Relaxed structures from a DFT study of Be on Ga's site at the Ga core of the 30° Shockley partial in GaAs (F-43m)

They can include metastable forms and reference structures, such as a clean host or a free molecule. Learned potentials proposed many of the starting structures, and made any amorphous part.

The defect in the dipole's cell (As288BeGa287, charge -1), relaxed in r2SCAN:
576
Lattice="21.4436 -19.6645 0.9696 20.3312 19.6645 -0.8532 0 0 16.0337" pbc="T T T"
As 12.494 9.411 -0.36
Ga 28.731 10.214 -0.286
As 17.198 6.134 -0.183
As 24.159 6.118 -0.151
Ga 19.521 6.94 -0.15
Ga 26.472 6.924 -0.205
As 19.491 9.394 -0.163
As 26.431 9.381 -0.209
Ga 14.83 10.22 -0.233
Ga 21.81 10.204 -0.157
As 14.855 12.68 -0.206
As 21.92 2.851 -0.071
Ga 17.264 3.682 -0.117
Ga 24.231 3.664 -0.096
As 21.807 12.66 -0.122
Ga 17.188 13.491 -0.132
Ga 24.118 13.475 -0.15
As 24.138 15.931 -0.075
Ga 22.029 0.399 0.046
As 17.25 15.946 -0.046
Ga 19.581 16.779 -0.019
As 12.97 -0.456 0.142
Ga 15.215 0.414 0.053
Ga 26.869 -2.838 0.235
Ga 12.987 -2.919 0.288
As 29.294 -6.931 0.401
As 31.642 -3.579 0.393
Ga 10.73 -6.31 0.471
Ga 31.623 -6.058 0.494
As 10.758 -3.899 0.477
As 8.393 -7.014 0.596
Ga 6.101 -2.902 0.72
Ga 33.995 -2.79 0.861
As 6.14 -0.426 0.86
Ga 3.901 0.443 0.967
As 41.223 -0.423 1.099
Ga 38.931 0.413 1.159
As 4.217 2.886 1.204
As 34.15 -0.351 1.274
Ga 6.578 3.69 1.267
As 6.635 6.147 1.369
As 32.104 3.033 1.54
Ga 34.419 3.729 1.497
As 34.515 6.178 1.529
Ga 8.98 6.935 1.557
Ga 29.94 6.957 1.621
Ga 11.328 10.26 1.617
As 11.427 2.811 1.683
As 13.69 6.133 1.722
As 29.896 9.408 1.686
As 9.583 -0.622 1.765
Ga 13.744 3.677 1.798
Ga 27.725 3.66 1.8
As 27.637 6.124 1.787
Ga 16.02 6.948 1.806
As 16.002 9.404 1.785
As 22.965 9.386 1.843
Ga 18.329 10.214 1.839
Ga 25.278 10.195 1.802
As 25.265 12.649 1.835
As 30.049 -0.396 1.945
As 18.437 2.857 1.911
As 25.408 2.859 1.904
Ga 20.752 3.669 1.921
As 20.684 6.122 1.862
Ga 23.001 6.931 1.852
As 18.341 12.67 1.875
Ga 20.662 13.487 1.894
As 23.224 -0.417 2.048
Ga 25.527 0.409 2.005
As 20.71 15.943 1.977
Ga 23.026 16.774 1.959
As 16.278 -0.415 2.114
Ga 11.766 0.397 2.075
Ga 18.578 0.408 2.07
As 18.722 -16.788 2.207
Ga 21.032 -15.958 2.176
As 21.044 -3.685 2.19
Ga 16.408 -2.869 2.217
Ga 23.358 -2.867 2.191
As 21.102 -13.503 2.251
Ga 16.48 -12.678 2.31
Ga 23.42 -12.683 2.261
As 16.496 -10.225 2.335
As 23.447 -10.226 2.289
Ga 18.803 -9.409 2.29
Ga 25.771 -9.41 2.332
As 18.787 -6.955 2.274
As 25.767 -6.953 2.305
Ga 21.098 -6.138 2.257
As 14.116 -3.707 2.307
As 28.056 -3.671 2.282
Ga 30.376 -2.801 2.317
Ga 32.159 0.73 2.344
Ga 14.153 -6.163 2.352
Ga 28.093 -6.125 2.376
Ga 9.557 -3.012 2.408
As 30.448 -10.254 2.484
Ga 11.872 -9.452 2.462
As 11.861 -7.005 2.496
As 32.793 -6.929 2.535
Ga 7.237 -6.206 2.615
As 7.252 -3.759 2.67
Ga 7.494 0.415 2.747
Ga 35.135 -6.142 2.756
As 35.188 -3.686 2.841
Ga 37.543 -2.885 2.937
As 2.832 -0.424 2.976
Ga 0.546 0.421 3.036
As 37.783 -0.433 3.144
Ga 35.496 0.372 3.238
As 7.795 2.829 3.26
As 35.591 2.859 3.445
Ga 10.169 3.59 3.609
Ga 31.109 3.832 3.629
As 10.163 6.075 3.594
Ga 33.373 6.978 3.553
As 12.495 9.409 3.65
As 31.047 6.253 3.667
Ga 12.493 6.935 3.7
Ga 28.745 10.206 3.708
As 14.928 2.855 3.846
As 28.85 2.866 3.83
As 17.192 6.127 3.827
Ga 26.479 6.937 3.789
As 19.493 9.393 3.845
As 26.437 9.392 3.796
Ga 14.828 10.225 3.777
As 14.846 12.687 3.806
As 21.929 2.854 3.932
Ga 17.257 3.672 3.895
Ga 24.239 3.667 3.9
As 24.167 6.122 3.853
Ga 19.517 6.938 3.859
Ga 21.812 10.207 3.851
As 21.819 12.665 3.885
Ga 17.18 13.491 3.882
Ga 24.134 13.484 3.857
As 24.182 15.945 3.93
Ga 22.067 0.404 4.042
Ga 28.922 0.391 3.97
As 17.232 15.946 3.974
Ga 19.56 16.776 3.995
As 19.77 -0.416 4.064
As 26.634 -0.417 4.055
Ga 15.058 0.41 4.088
As 22.179 -16.782 4.173
Ga 17.555 -15.967 4.224
Ga 24.507 -15.951 4.185
As 17.578 -3.69 4.218
As 24.533 -3.689 4.219
Ga 19.879 -2.868 4.185
As 12.733 -0.436 4.198
As 17.631 -13.507 4.296
As 24.581 -13.496 4.269
Ga 19.94 -12.686 4.263
Ga 26.912 -12.682 4.332
As 19.961 -10.228 4.292
Ga 22.276 -9.41 4.289
As 15.326 -6.966 4.341
As 22.264 -6.955 4.271
Ga 17.628 -6.143 4.28
Ga 24.585 -6.141 4.294
Ga 12.94 -2.886 4.3
Ga 26.852 -2.859 4.251
As 13.047 -10.247 4.436
As 26.949 -10.22 4.351
Ga 15.343 -9.417 4.35
As 29.298 -6.928 4.407
As 31.66 -3.578 4.397
Ga 29.283 -9.401 4.459
Ga 10.671 -6.148 4.486
Ga 31.629 -6.058 4.5
As 10.637 -3.665 4.5
As 8.387 -7.004 4.601
Ga 6.171 -2.904 4.723
As 6.416 -0.438 4.818
Ga 32.256 0.668 4.83
Ga 34.038 -2.838 4.853
Ga 4.089 0.417 4.939
As 41.148 -0.423 5.128
Ga 38.857 0.416 5.201
As 4.245 2.874 5.203
As 34.372 -0.427 5.269
Ga 6.593 3.679 5.261
As 6.645 6.141 5.365
Ga 34.503 3.748 5.481
As 34.53 6.191 5.542
As 32.219 2.986 5.621
Ga 8.985 6.934 5.558
Ga 11.328 10.262 5.625
As 11.385 2.787 5.715
As 13.678 6.116 5.735
Ga 29.911 6.994 5.699
As 29.891 9.435 5.712
Ga 13.725 3.652 5.816
Ga 27.685 3.677 5.818
As 27.622 6.134 5.796
Ga 16.012 6.938 5.815
As 15.999 9.397 5.791
Ga 18.328 10.208 5.846
Ga 25.277 10.19 5.811
As 25.26 12.642 5.849
As 30.251 -0.343 5.942
As 18.444 2.858 5.916
As 25.384 2.855 5.919
Ga 20.759 3.669 5.926
As 20.687 6.122 5.869
Ga 23.003 6.93 5.856
As 22.965 9.384 5.85
As 18.344 12.665 5.879
Ga 20.665 13.486 5.897
Ga 18.596 0.408 6.041
Ga 25.491 0.402 6.046
As 20.717 15.943 5.975
Ga 23.033 16.78 5.952
As 16.304 -0.42 6.061
As 23.198 -0.421 6.075
As 18.703 -16.786 6.216
Ga 21.02 -15.957 6.186
As 21.04 -3.686 6.205
Ga 16.411 -2.873 6.21
Ga 23.353 -2.871 6.203
As 21.096 -13.5 6.261
Ga 16.497 -12.67 6.317
Ga 23.415 -12.676 6.271
As 16.5 -10.219 6.348
As 23.447 -10.22 6.297
Ga 18.807 -9.406 6.302
Ga 25.774 -9.403 6.343
As 18.786 -6.953 6.288
As 25.775 -6.945 6.314
Ga 14.159 -6.164 6.346
Ga 21.097 -6.139 6.269
As 14.119 -3.71 6.285
As 28.078 -3.654 6.287
Ga 30.404 -2.772 6.316
Ga 11.626 0.385 6.272
Ga 11.877 -9.451 6.439
As 11.864 -7.007 6.437
Ga 28.104 -6.114 6.383
As 30.45 -10.255 6.49
As 32.789 -6.928 6.546
Ga 7.232 -6.221 6.631
Ga 9.524 -3.011 6.625
As 7.227 -3.778 6.715
Ga 35.13 -6.141 6.778
As 35.173 -3.683 6.88
As 2.869 -0.416 6.915
Ga 7.351 0.435 6.948
Ga 37.524 -2.875 6.959
Ga 0.577 0.421 6.992
As 37.699 -0.416 7.201
As 9.516 -0.616 7.256
Ga 35.399 0.445 7.334
As 7.757 2.855 7.288
As 35.592 2.902 7.481
Ga 10.147 3.607 7.631
As 10.154 6.086 7.606
Ga 33.371 6.988 7.568
Ga 31.092 3.728 7.674
As 31.069 6.181 7.676
Ga 12.489 6.938 7.709
As 12.494 9.411 7.657
Ga 28.728 10.215 7.73
As 28.818 2.886 7.839
As 17.199 6.134 7.834
Ga 26.467 6.929 7.811
As 26.43 9.382 7.807
Ga 14.831 10.22 7.785
As 14.855 12.68 7.813
Ga 29.013 0.443 7.912
As 14.951 2.854 7.853
As 21.919 2.851 7.946
Ga 17.267 3.682 7.9
Ga 24.228 3.666 7.92
As 24.157 6.119 7.865
Ga 19.522 6.94 7.867
As 19.492 9.394 7.854
Ga 21.811 10.204 7.86
As 21.808 12.66 7.895
Ga 17.188 13.49 7.885
Ga 24.119 13.474 7.867
As 24.139 15.93 7.942
As 26.708 -0.406 8.034
As 17.25 15.946 7.971
Ga 19.581 16.779 7.998
As 19.726 -0.415 8.082
Ga 15.216 0.414 8.07
Ga 22.031 0.399 8.063
As 22.184 -16.783 8.172
Ga 17.569 -15.961 8.247
Ga 24.513 -15.955 8.182
As 17.561 -3.685 8.229
As 24.543 -3.682 8.225
Ga 19.866 -2.867 8.195
As 12.97 -0.456 8.159
As 17.633 -13.503 8.31
As 24.583 -13.499 8.268
Ga 19.942 -12.684 8.275
Ga 26.918 -12.692 8.334
As 19.965 -10.227 8.302
Ga 22.28 -9.408 8.3
As 22.27 -6.953 8.279
Ga 17.617 -6.14 8.29
Ga 24.591 -6.136 8.302
Ga 12.987 -2.919 8.305
Ga 26.864 -2.853 8.253
As 13.027 -10.224 8.447
As 26.949 -10.228 8.357
Ga 15.334 -9.415 8.361
As 15.311 -6.961 8.353
As 29.294 -6.932 8.418
As 31.642 -3.58 8.411
Ga 29.282 -9.405 8.467
Ga 10.731 -6.31 8.488
Ga 31.623 -6.059 8.511
As 10.758 -3.898 8.494
As 8.394 -7.013 8.613
Ga 6.102 -2.905 8.737
Ga 33.998 -2.797 8.88
As 6.14 -0.428 8.877
Ga 3.902 0.443 8.983
As 41.22 -0.422 9.116
Ga 38.927 0.413 9.177
As 4.217 2.886 9.22
As 34.153 -0.358 9.299
Ga 6.578 3.689 9.284
As 6.635 6.147 9.386
Ga 34.481 3.742 9.526
As 34.522 6.187 9.556
Ga 8.98 6.934 9.574
Ga 11.328 10.26 9.634
As 11.428 2.811 9.7
As 32.182 3.006 9.705
As 13.69 6.133 9.738
Ga 29.917 6.984 9.698
As 29.893 9.427 9.713
As 9.583 -0.623 9.782
Ga 13.745 3.677 9.815
As 27.627 6.13 9.809
Ga 16.02 6.948 9.823
As 16.002 9.404 9.802
Ga 25.278 10.195 9.823
As 18.439 2.858 9.929
As 25.391 2.855 9.929
Ga 20.756 3.669 9.941
Ga 27.694 3.672 9.875
As 20.685 6.122 9.88
Ga 23.001 6.931 9.872
As 22.966 9.386 9.86
Ga 18.33 10.214 9.856
As 25.266 12.649 9.853
As 18.341 12.67 9.892
Ga 20.662 13.486 9.91
As 30.049 -0.401 9.978
Ga 25.528 0.403 10.028
As 20.71 15.943 9.994
Ga 23.026 16.774 9.975
As 16.279 -0.415 10.131
As 23.224 -0.419 10.065
Ga 11.766 0.396 10.093
Ga 18.579 0.409 10.087
As 18.719 -16.788 10.229
Ga 21.03 -15.959 10.194
As 21.044 -3.685 10.207
Ga 16.409 -2.868 10.234
Ga 23.357 -2.869 10.209
As 21.101 -13.503 10.269
Ga 16.491 -12.674 10.33
Ga 23.42 -12.684 10.278
As 23.446 -10.227 10.306
Ga 18.806 -9.407 10.308
Ga 25.771 -9.411 10.349
As 18.787 -6.954 10.291
As 25.766 -6.955 10.323
Ga 21.099 -6.138 10.274
As 14.116 -3.705 10.325
As 28.054 -3.674 10.301
Ga 30.375 -2.811 10.338
As 16.499 -10.222 10.353
Ga 14.154 -6.161 10.37
Ga 28.092 -6.129 10.394
Ga 9.557 -3.013 10.426
Ga 32.17 0.672 10.424
As 30.448 -10.254 10.501
Ga 11.877 -9.448 10.487
As 11.861 -7.002 10.514
As 32.792 -6.929 10.553
Ga 7.238 -6.209 10.635
As 7.253 -3.761 10.688
Ga 35.134 -6.141 10.775
Ga 7.494 0.415 10.763
As 35.187 -3.685 10.863
Ga 37.543 -2.885 10.955
As 2.832 -0.425 10.992
Ga 0.547 0.421 11.052
As 37.784 -0.433 11.164
Ga 35.498 0.374 11.264
As 7.795 2.829 11.276
As 35.594 2.858 11.492
Ga 10.169 3.59 11.625
As 10.163 6.075 11.611
Ga 33.373 6.977 11.588
As 31.047 6.252 11.708
Ga 12.493 6.935 11.716
As 12.495 9.409 11.666
Ga 28.745 10.206 11.745
Ga 31.11 3.831 11.764
As 17.192 6.126 11.843
Ga 26.479 6.937 11.826
As 26.436 9.392 11.816
Ga 14.828 10.225 11.794
As 14.846 12.687 11.824
As 14.929 2.855 11.863
As 28.849 2.865 11.869
Ga 17.257 3.672 11.912
Ga 24.241 3.666 11.936
As 24.167 6.121 11.873
Ga 19.517 6.937 11.876
As 19.493 9.393 11.862
Ga 21.813 10.207 11.869
As 21.819 12.665 11.902
Ga 17.18 13.491 11.899
Ga 24.134 13.484 11.874
As 24.182 15.945 11.947
Ga 28.922 0.389 12.005
As 21.93 2.854 11.955
As 17.233 15.946 11.991
Ga 19.561 16.776 12.012
As 19.77 -0.417 12.081
As 26.633 -0.418 12.078
Ga 15.058 0.41 12.105
Ga 22.067 0.403 12.061
As 22.18 -16.782 12.19
Ga 24.508 -15.952 12.201
As 17.577 -3.69 12.235
As 24.532 -3.69 12.237
Ga 19.879 -2.868 12.202
As 12.733 -0.436 12.216
Ga 17.556 -15.967 12.254
As 17.631 -13.507 12.319
As 24.581 -13.496 12.286
Ga 19.94 -12.687 12.282
Ga 26.912 -12.682 12.349
As 19.96 -10.229 12.31
Ga 22.276 -9.411 12.307
As 22.263 -6.956 12.288
Ga 17.628 -6.144 12.297
Ga 24.584 -6.142 12.312
Ga 12.94 -2.886 12.318
Ga 26.851 -2.86 12.27
As 26.948 -10.221 12.368
Ga 15.343 -9.418 12.37
As 15.326 -6.967 12.359
As 29.298 -6.929 12.426
As 31.657 -3.577 12.418
As 13.047 -10.248 12.458
Ga 29.283 -9.401 12.477
Ga 10.671 -6.148 12.507
Ga 31.629 -6.057 12.518
As 10.637 -3.665 12.518
As 8.387 -7.005 12.624
Ga 6.171 -2.904 12.739
As 6.416 -0.438 12.835
Ga 34.034 -2.826 12.873
Ga 32.252 0.727 12.912
Ga 4.089 0.417 12.955
As 41.151 -0.424 13.145
Ga 38.862 0.416 13.219
As 4.246 2.874 13.219
As 34.363 -0.414 13.293
Ga 6.594 3.679 13.277
As 6.645 6.141 13.382
Ga 34.441 3.731 13.516
As 34.522 6.179 13.571
Ga 8.985 6.935 13.575
Ga 11.328 10.263 13.642
As 11.385 2.787 13.731
As 29.894 9.416 13.739
As 32.156 3.012 13.789
Ga 13.724 3.652 13.832
As 13.678 6.116 13.751
As 27.629 6.128 13.818
Ga 16.012 6.938 13.831
Ga 29.933 6.967 13.775
As 15.999 9.397 13.808
Ga 25.276 10.191 13.832
As 18.442 2.858 13.934
As 25.402 2.858 13.946
Ga 20.757 3.669 13.945
Ga 27.718 3.666 13.895
As 20.686 6.122 13.886
Ga 23.002 6.93 13.877
As 22.964 9.384 13.868
Ga 18.328 10.208 13.862
As 25.259 12.643 13.867
As 18.344 12.665 13.896
Ga 20.665 13.486 13.914
As 30.249 -0.338 13.975
As 20.718 15.943 13.991
Ga 23.034 16.78 13.969
As 16.303 -0.421 14.078
As 23.198 -0.421 14.093
Ga 18.596 0.408 14.058
Ga 25.491 0.407 14.071
As 18.709 -16.786 14.239
Ga 21.023 -15.956 14.204
As 21.04 -3.686 14.222
Ga 16.41 -2.874 14.227
Ga 23.353 -2.869 14.222
As 21.097 -13.5 14.279
Ga 16.484 -12.677 14.338
Ga 23.415 -12.676 14.288
As 23.447 -10.22 14.315
Ga 18.803 -9.409 14.32
As 18.785 -6.955 14.306
As 25.775 -6.945 14.331
Ga 21.096 -6.139 14.287
As 14.118 -3.712 14.303
As 28.077 -3.653 14.305
Ga 30.4 -2.765 14.335
Ga 11.625 0.385 14.289
As 16.497 -10.224 14.366
Ga 25.773 -9.403 14.36
Ga 14.158 -6.167 14.365
Ga 28.104 -6.113 14.401
As 30.45 -10.254 14.507
Ga 11.873 -9.455 14.464
As 11.864 -7.01 14.455
As 32.789 -6.927 14.563
Ga 9.524 -3.01 14.643
Ga 7.231 -6.219 14.651
As 7.226 -3.776 14.733
Ga 35.129 -6.137 14.794
As 35.172 -3.678 14.895
As 2.871 -0.416 14.931
Ga 37.524 -2.873 14.975
Ga 0.579 0.421 15.009
Ga 7.35 0.435 14.965
As 37.705 -0.416 15.218
As 9.516 -0.615 15.273
As 7.757 2.856 15.305
Ga 35.408 0.452 15.351
As 35.586 2.906 15.499
Ga 10.147 3.607 15.648
As 10.154 6.086 15.622
Ga 33.314 6.955 15.587
Be 31.081 3.729 15.702
As 31.07 6.015 15.694
Ga 12.489 6.938 15.725
Ga 29.015 0.505 15.928
As 14.95 2.854 15.869
As 28.971 2.945 15.857
As 19.725 -0.416 16.099
As 26.72 -0.39 16.051
As 22.188 -16.783 16.189
Ga 24.516 -15.954 16.199
As 17.559 -3.689 16.246
As 24.548 -3.676 16.242
Ga 19.864 -2.868 16.212
Ga 17.56 -15.962 16.264
As 17.632 -13.503 16.327
As 24.584 -13.498 16.285
Ga 19.939 -12.684 16.292
As 19.965 -10.227 16.318
Ga 22.28 -9.407 16.316
As 22.272 -6.951 16.296
Ga 17.612 -6.145 16.307
Ga 24.593 -6.131 16.318
Ga 26.918 -12.692 16.35
As 26.95 -10.228 16.374
Ga 15.322 -9.428 16.378
As 15.307 -6.97 16.37
As 13.018 -10.247 16.464
Ga 29.282 -9.404 16.484
